Relaxed structures from a DFT study of interstitial C at the Lomer edge dislocation in Si (Fd-3m)

They can include metastable forms and reference structures, such as a clean host or a free molecule. Learned potentials proposed many of the starting structures, and made any amorphous part.

The defect in the dipole's cell (CSi560, charge +2), relaxed in r2SCAN:
561
Lattice="19.118 -19.3038 -1.9265 19.1181 19.3038 1.9234 0 0 15.3992" pbc="T T T"
Si 17.391 -15.854 0
Si 21.307 -15.759 0.04
Si 15.899 -11.686 0.003
Si 19.639 -11.725 0.009
Si 23.485 -11.703 0.006
Si 12.144 -11.584 -0.001
Si 10.212 -10.308 0.001
Si 14.056 -10.297 0.002
Si 17.785 -10.316 0.003
Si 21.557 -10.329 0.004
Si 25.458 -10.349 0.001
Si 8.266 -6.471 0.002
Si 12.104 -6.47 0.002
Si 15.815 -6.304 0.001
Si 19.52 -6.186 -0.001
Si 23.386 -6.16 -0.001
Si 31.233 -6.069 0
Si 27.333 -6.039 -0.003
Si 10.185 -5.231 0.002
Si 6.483 -5.015 0.002
Si 13.89 -5.015 0.001
Si 17.571 -4.805 0
Si 21.387 -4.797 -0.001
Si 33.273 -4.788 0.002
Si 25.276 -4.736 -0.002
Si 29.286 -4.585 -0.003
Si 8.999 -1.235 0.002
Si 11.378 -1.238 0.002
C 35.3 -1.04 -0.031
Si 14.964 -0.756 -0.001
Si 5.426 -0.745 0
Si 18.837 -0.701 -0.002
Si 22.715 -0.662 -0.003
Si 1.57 -0.649 -0.009
Si 26.654 -0.551 -0.003
Si 31.812 -0.639 -0.01
Si 19.319 -17.087 0.11
Si 34.02 0.392 0.109
Si 35.447 -1.958 1.663
Si 18.848 -18.572 1.905
Si 17.578 -14.488 1.926
Si 19.534 -13.1 1.928
Si 23.428 -13.089 1.942
Si 15.824 -13 1.927
Si 10.196 -9.024 1.926
Si 14.046 -9.013 1.927
Si 17.778 -8.979 1.927
Si 21.549 -8.942 1.928
Si 25.447 -8.921 1.927
Si 29.3 -8.932 1.926
Si 8.265 -7.75 1.927
Si 12.125 -7.746 1.927
Si 15.889 -7.617 1.927
Si 19.622 -7.553 1.926
Si 23.466 -7.558 1.926
Si 27.37 -7.479 1.925
Si 10.18 -3.987 1.927
Si 6.571 -3.713 1.927
Si 13.789 -3.716 1.926
Si 17.372 -3.449 1.924
Si 21.203 -3.427 1.923
Si 33.419 -3.365 1.9
Si 25.15 -3.339 1.923
Si 29.276 -3.134 1.93
Si 8.494 -2.467 1.926
Si 11.87 -2.471 1.927
Si 4.975 -2.081 1.921
Si 15.389 -2.087 1.925
Si 19.191 -2.043 1.925
Si 23.05 -2.014 1.923
Si 27.045 -1.896 1.925
Si 31.506 -1.946 1.941
Si 7.95 1.909 1.927
Si 12.445 1.903 1.925
Si 3.964 2.049 1.932
Si 16.445 2.027 1.924
Si 34.564 1.962 1.891
Si 20.306 2.057 1.923
Si 24.109 2.099 1.924
Si 31.011 2.448 1.924
Si 27.628 2.48 1.928
Si 10.197 3.122 1.925
Si 14.342 3.35 1.924
Si 6.062 3.364 1.927
Si 18.293 3.441 1.925
Si 22.126 3.462 1.925
Si 32.975 3.63 1.899
Si 25.709 3.727 1.927
Si 29.333 3.98 1.923
Si 8.26 7.492 1.926
Si 12.13 7.488 1.923
Si 16.036 7.575 1.922
Si 19.877 7.569 1.923
Si 23.609 7.63 1.924
Si 27.384 7.742 1.922
Si 10.192 8.93 1.924
Si 14.054 8.938 1.922
Si 17.952 8.963 1.922
Si 21.72 8.995 1.923
Si 25.461 9.013 1.924
Si 23.667 13.011 1.924
Si 16.088 13.138 1.919
Si 19.966 13.118 1.919
Si 18.096 14.496 1.917
Si 21.909 14.507 1.923
Si 21.442 -14.431 1.963
Si 35.888 -0.666 3.707
Si 19.197 -17.246 3.847
Si 21.219 -15.853 3.848
Si 12.143 -11.59 3.845
Si 10.212 -10.312 3.849
Si 19.52 -6.185 3.849
Si 23.39 -6.155 3.848
Si 27.341 -6.033 3.85
Si 31.262 -6.039 3.843
Si 17.57 -4.805 3.85
Si 21.388 -4.796 3.849
Si 25.282 -4.733 3.849
Si 33.318 -4.741 3.835
Si 5.408 -0.754 3.848
Si 14.964 -0.756 3.849
Si 1.536 -0.69 3.841
Si 18.838 -0.701 3.849
Si 22.717 -0.662 3.848
Si 31.947 -0.564 3.842
Si 26.66 -0.544 3.849
Si 7.542 0.557 3.849
Si 3.603 0.686 3.848
Si 20.659 0.716 3.85
Si 14.217 4.747 3.849
Si 18.109 4.812 3.849
Si 21.926 4.819 3.849
Si 33.048 4.961 3.83
Si 29.322 5.227 3.847
Si 12.156 6.042 3.849
Si 16.109 6.173 3.848
Si 19.977 6.201 3.849
Si 31.266 6.43 3.839
Si 27.403 6.47 3.849
Si 21.716 10.333 3.849
Si 25.45 10.299 3.848
Si 14.05 10.371 3.847
Si 17.949 10.355 3.845
Si 16.027 11.738 3.844
Si 23.606 11.693 3.848
Si 19.868 11.755 3.845
Si 22.087 15.882 3.835
Si 18.221 15.952 3.774
Si 20.272 17.304 3.823
Si 17.387 -15.841 3.853
Si 15.891 -11.688 3.854
Si 19.626 -11.733 3.852
Si 23.483 -11.701 3.862
Si 14.051 -10.298 3.853
Si 17.778 -10.318 3.851
Si 21.549 -10.335 3.851
Si 25.457 -10.347 3.856
Si 8.268 -6.478 3.854
Si 12.103 -6.472 3.853
Si 15.813 -6.305 3.851
Si 10.185 -5.233 3.852
Si 6.484 -5.019 3.852
Si 13.889 -5.016 3.852
Si 29.296 -4.582 3.853
Si 8.995 -1.236 3.851
Si 11.375 -1.236 3.851
Si 12.835 0.554 3.85
Si 16.78 0.675 3.85
Si 24.533 0.768 3.85
Si 34.084 0.754 3.868
Si 28.12 1.243 3.852
Si 30.5 1.232 3.854
Si 10.197 4.582 3.85
Si 6.18 4.758 3.855
Si 25.609 5.026 3.852
Si 8.238 6.047 3.852
Si 23.684 6.317 3.851
Si 12.112 11.807 3.854
Si 35.57 -2.005 5.703
Si 19.942 13.159 5.745
Si 18.068 14.564 5.728
Si 18.836 -18.587 5.775
Si 17.585 -14.49 5.78
Si 21.4 -14.486 5.773
Si 19.531 -13.103 5.775
Si 23.4 -13.121 5.772
Si 15.828 -13 5.781
Si 10.204 -9.039 5.784
Si 14.042 -9.015 5.779
Si 17.774 -8.981 5.776
Si 21.548 -8.94 5.771
Si 25.455 -8.911 5.772
Si 29.31 -8.922 5.769
Si 8.272 -7.759 5.78
Si 12.123 -7.747 5.779
Si 15.887 -7.619 5.777
Si 19.619 -7.554 5.774
Si 23.467 -7.557 5.772
Si 27.376 -7.473 5.772
Si 10.184 -3.988 5.777
Si 6.577 -3.716 5.776
Si 13.79 -3.715 5.776
Si 17.373 -3.449 5.773
Si 21.206 -3.426 5.773
Si 25.158 -3.336 5.772
Si 33.464 -3.341 5.754
Si 29.309 -3.113 5.771
Si 8.498 -2.47 5.776
Si 11.871 -2.469 5.777
Si 4.981 -2.087 5.774
Si 15.391 -2.087 5.775
Si 19.192 -2.043 5.775
Si 23.055 -2.013 5.773
Si 27.057 -1.893 5.773
Si 31.562 -1.903 5.771
Si 7.938 1.904 5.775
Si 12.442 1.903 5.775
Si 3.94 2.032 5.776
Si 16.444 2.027 5.775
Si 20.305 2.058 5.774
Si 24.107 2.1 5.774
Si 34.531 2.082 5.789
Si 27.627 2.477 5.777
Si 31.006 2.467 5.777
Si 10.191 3.12 5.774
Si 14.34 3.349 5.775
Si 6.044 3.355 5.775
Si 18.292 3.442 5.775
Si 22.125 3.464 5.776
Si 25.709 3.726 5.778
Si 32.933 3.703 5.783
Si 29.322 3.987 5.776
Si 8.257 7.491 5.777
Si 12.13 7.488 5.773
Si 16.036 7.576 5.773
Si 19.876 7.57 5.773
Si 23.608 7.63 5.776
Si 27.382 7.744 5.774
Si 10.19 8.928 5.776
Si 14.055 8.939 5.772
Si 17.953 8.965 5.771
Si 21.72 8.996 5.775
Si 25.46 9.015 5.775
Si 23.664 13.013 5.768
Si 16.099 13.152 5.761
Si 21.909 14.517 5.761
Si 19.204 -17.255 7.714
Si 21.222 -15.852 7.697
Si 17.394 -15.85 7.705
Si 15.892 -11.69 7.707
Si 19.634 -11.724 7.692
Si 23.488 -11.697 7.679
Si 12.153 -11.603 7.731
Si 10.22 -10.32 7.718
Si 14.053 -10.299 7.706
Si 17.779 -10.318 7.702
Si 21.555 -10.33 7.694
Si 25.461 -10.346 7.687
Si 8.269 -6.475 7.701
Si 12.105 -6.472 7.703
Si 15.814 -6.305 7.7
Si 19.521 -6.185 7.698
Si 23.391 -6.156 7.697
Si 27.347 -6.029 7.695
Si 31.27 -6.035 7.687
Si 10.187 -5.233 7.703
Si 6.486 -5.019 7.702
Si 13.889 -5.015 7.701
Si 17.572 -4.806 7.699
Si 21.39 -4.797 7.698
Si 25.285 -4.733 7.696
Si 33.331 -4.738 7.683
Si 29.307 -4.573 7.693
Si 8.993 -1.236 7.701
Si 11.374 -1.236 7.702
Si 5.405 -0.756 7.7
Si 14.964 -0.756 7.699
Si 1.532 -0.699 7.699
Si 18.838 -0.701 7.698
Si 22.718 -0.661 7.697
Si 35.899 -0.677 7.685
Si 31.96 -0.557 7.699
Si 26.664 -0.544 7.698
Si 7.539 0.555 7.7
Si 12.834 0.553 7.7
Si 3.596 0.678 7.7
Si 16.78 0.675 7.7
Si 20.66 0.715 7.699
Si 24.535 0.768 7.699
Si 34.096 0.753 7.71
Si 28.127 1.243 7.701
Si 30.508 1.235 7.702
Si 10.193 4.58 7.699
Si 14.217 4.747 7.699
Si 6.171 4.751 7.699
Si 18.11 4.813 7.699
Si 21.926 4.821 7.7
Si 25.608 5.026 7.703
Si 33.029 5 7.715
Si 29.319 5.23 7.703
Si 8.231 6.043 7.698
Si 12.155 6.042 7.698
Si 16.11 6.174 7.698
Si 19.977 6.203 7.7
Si 23.683 6.32 7.704
Si 27.401 6.472 7.703
Si 31.249 6.455 7.709
Si 21.707 10.348 7.69
Si 25.449 10.302 7.699
Si 14.057 10.378 7.693
Si 17.953 10.363 7.692
Si 16.034 11.747 7.689
Si 23.605 11.698 7.697
Si 12.125 11.822 7.693
Si 19.86 11.781 7.68
Si 18.284 15.882 7.683
Si 22.11 15.862 7.695
Si 20.297 17.269 7.69
Si 17.608 -14.472 9.613
Si 21.461 -14.417 9.57
Si 19.555 -13.087 9.615
Si 23.442 -13.08 9.599
Si 15.834 -13.007 9.634
Si 10.194 -9.022 9.631
Si 14.046 -9.013 9.63
Si 17.778 -8.98 9.625
Si 21.549 -8.944 9.621
Si 25.448 -8.922 9.617
Si 29.304 -8.929 9.613
Si 8.263 -7.747 9.63
Si 12.125 -7.746 9.63
Si 15.89 -7.618 9.627
Si 19.622 -7.554 9.623
Si 23.466 -7.559 9.621
Si 27.371 -7.479 9.615
Si 10.182 -3.987 9.627
Si 6.574 -3.715 9.627
Si 13.789 -3.715 9.626
Si 17.373 -3.45 9.623
Si 21.206 -3.426 9.622
Si 33.453 -3.356 9.613
Si 25.157 -3.337 9.621
Si 29.305 -3.118 9.617
Si 8.495 -2.469 9.626
Si 11.87 -2.469 9.627
Si 4.976 -2.087 9.627
Si 15.391 -2.087 9.625
Si 19.192 -2.043 9.624
Si 23.055 -2.014 9.622
Si 27.057 -1.894 9.621
Si 31.557 -1.915 9.615
Si 7.938 1.904 9.624
Si 12.443 1.903 9.624
Si 3.941 2.032 9.624
Si 16.445 2.027 9.624
Si 20.307 2.057 9.623
Si 24.109 2.099 9.623
Si 34.537 2.063 9.644
Si 27.634 2.473 9.628
Si 31.014 2.462 9.63
Si 10.192 3.12 9.623
Si 14.341 3.349 9.624
Si 6.046 3.355 9.623
Si 18.293 3.441 9.624
Si 22.127 3.463 9.625
Si 25.715 3.722 9.627
Si 32.945 3.692 9.643
Si 29.329 3.984 9.628
Si 8.26 7.493 9.618
Si 12.133 7.491 9.62
Si 16.039 7.58 9.621
Si 19.877 7.575 9.623
Si 23.602 7.642 9.625
Si 27.383 7.744 9.63
Si 10.194 8.93 9.617
Si 14.058 8.943 9.618
Si 17.955 8.971 9.62
Si 21.711 9.014 9.624
Si 25.46 9.018 9.628
Si 23.669 13.009 9.625
Si 16.106 13.144 9.616
Si 19.963 13.131 9.62
Si 18.097 14.517 9.618
Si 21.916 14.509 9.624
Si 18.842 -18.568 9.672
Si 35.54 -2.011 9.664
Si 19.401 -17.067 11.464
Si 21.352 -15.732 11.496
Si 19.636 -11.73 11.549
Si 23.485 -11.704 11.542
Si 21.555 -10.332 11.548
Si 25.458 -10.349 11.544
Si 19.52 -6.186 11.548
Si 23.387 -6.159 11.546
Si 31.243 -6.058 11.532
Si 27.334 -6.04 11.54
Si 17.571 -4.805 11.549
Si 21.387 -4.798 11.547
Si 33.291 -4.774 11.518
Si 25.278 -4.736 11.544
Si 29.287 -4.587 11.534
Si 14.964 -0.756 11.548
Si 18.839 -0.701 11.548
Si 22.719 -0.662 11.547
Si 31.952 -0.581 11.544
Si 26.664 -0.545 11.546
Si 12.835 0.553 11.549
Si 16.78 0.675 11.549
Si 20.661 0.715 11.548
Si 24.537 0.767 11.548
Si 10.201 4.582 11.546
Si 14.22 4.748 11.547
Si 6.187 4.76 11.542
Si 18.113 4.813 11.548
Si 21.931 4.82 11.548
Si 25.615 5.027 11.548
Si 8.243 6.048 11.543
Si 12.16 6.044 11.545
Si 16.113 6.175 11.546
Si 19.98 6.203 11.547
Si 23.688 6.32 11.547
Si 14.053 10.375 11.544
Si 17.95 10.361 11.547
Si 16.03 11.743 11.543
Si 12.118 11.813 11.534
Si 18.264 15.885 11.548
Si 17.481 -15.8 11.551
Si 15.902 -11.69 11.555
Si 12.144 -11.584 11.557
Si 10.212 -10.308 11.554
Si 14.058 -10.3 11.555
Si 17.785 -10.317 11.551
Si 8.262 -6.47 11.554
Si 12.103 -6.469 11.553
Si 15.814 -6.304 11.55
Si 10.183 -5.231 11.553
Si 6.477 -5.014 11.555
Si 13.889 -5.016 11.551
Si 8.993 -1.236 11.551
Si 11.373 -1.236 11.552
Si 5.404 -0.753 11.552
Si 1.53 -0.684 11.554
Si 7.542 0.558 11.551
Si 3.602 0.689 11.554
Si 34.093 0.709 11.553
Si 28.134 1.237 11.551
Si 30.515 1.222 11.55
Si 33.082 4.918 11.617
Si 29.336 5.223 11.556
Si 31.295 6.403 11.584
Si 27.414 6.467 11.554
Si 21.704 10.349 11.557
Si 25.446 10.304 11.553
Si 23.601 11.7 11.555
Si 19.856 11.78 11.56
Si 22.1 15.866 11.553
Si 20.283 17.272 11.554
Si 35.895 -0.705 11.694
Si 31.478 -1.953 13.443
Si 19.203 -18.197 13.489
Si 17.612 -14.478 13.488
Si 21.444 -14.437 13.476
Si 19.553 -13.087 13.483
Si 23.43 -13.092 13.475
Si 15.841 -13.004 13.481
Si 10.197 -9.023 13.477
Si 14.047 -9.012 13.477
Si 17.78 -8.98 13.475
Si 21.549 -8.944 13.474
Si 25.448 -8.922 13.472
Si 29.301 -8.932 13.467
Si 8.265 -7.749 13.477
Si 12.126 -7.745 13.477
Si 15.891 -7.618 13.476
Si 19.623 -7.553 13.474
Si 23.465 -7.559 13.472
Si 27.369 -7.479 13.469
Si 10.175 -3.985 13.477
Si 6.561 -3.708 13.478
Si 13.788 -3.716 13.475
Si 17.371 -3.45 13.473
Si 21.201 -3.428 13.472
Si 33.338 -3.431 13.462
Si 25.145 -3.341 13.47
Si 29.261 -3.139 13.46
Si 8.488 -2.466 13.477
Si 11.867 -2.471 13.476
Si 4.961 -2.079 13.48
Si 15.388 -2.087 13.474
Si 19.19 -2.043 13.474
Si 23.048 -2.015 13.472
Si 27.038 -1.9 13.469
Si 7.959 1.909 13.472
Si 12.449 1.904 13.473
Si 34.729 1.874 13.545
Si 16.449 2.028 13.473
Si 3.986 2.053 13.465
Si 20.313 2.058 13.472
Si 24.123 2.101 13.472
Si 31.058 2.427 13.484
Si 27.656 2.484 13.471
Si 10.203 3.122 13.472
Si 6.078 3.367 13.471
Si 14.346 3.35 13.473
Si 18.298 3.442 13.473
Si 22.136 3.463 13.474
Si 25.729 3.728 13.473
Si 29.379 3.971 13.476
Si 8.26 7.492 13.47
Si 12.131 7.488 13.47
Si 16.037 7.576 13.471
Si 19.877 7.57 13.473
Si 23.609 7.63 13.473
Si 27.384 7.745 13.475
Si 10.192 8.93 13.467
Si 14.055 8.939 13.468
Si 17.953 8.965 13.471
Si 21.721 8.996 13.472
Si 25.46 9.015 13.476
Si 23.657 13.017 13.481
Si 16.089 13.142 13.472
Si 19.932 13.16 13.494
Si 21.899 14.517 13.484
Si 18.052 14.558 13.502
Si 33.063 3.558 13.558
Si 35.336 -2.053 13.674
Si 36.383 0.244 14.526
Si 7.557 0.563 15.399
Si 12.836 0.554 15.399
Si 3.636 0.707 15.396
Si 16.78 0.675 15.399
Si 20.659 0.715 15.398
Si 24.532 0.766 15.399
Si 28.102 1.245 15.401
Si 30.471 1.224 15.402
Si 10.2 4.582 15.398
Si 14.219 4.747 15.398
Si 6.187 4.76 15.4
Si 18.111 4.812 15.398
Si 21.93 4.818 15.398
Si 25.614 5.024 15.399
Si 33.055 4.972 15.405
Si 29.331 5.223 15.397
Si 8.242 6.05 15.398
Si 12.158 6.043 15.397
Si 16.111 6.174 15.397
Si 19.979 6.2 15.398
Si 23.688 6.316 15.398
Si 31.268 6.436 15.4
Si 27.41 6.465 15.397
Si 21.715 10.333 15.396
Si 25.449 10.301 15.399
Si 14.049 10.37 15.395
Si 17.948 10.355 15.396
Si 16.025 11.737 15.394
Si 23.605 11.694 15.4
Si 12.113 11.808 15.39
Si 19.867 11.755 15.394
Si 22.067 15.882 15.409
Si 20.246 17.304 15.411
Si 18.186 15.944 15.453
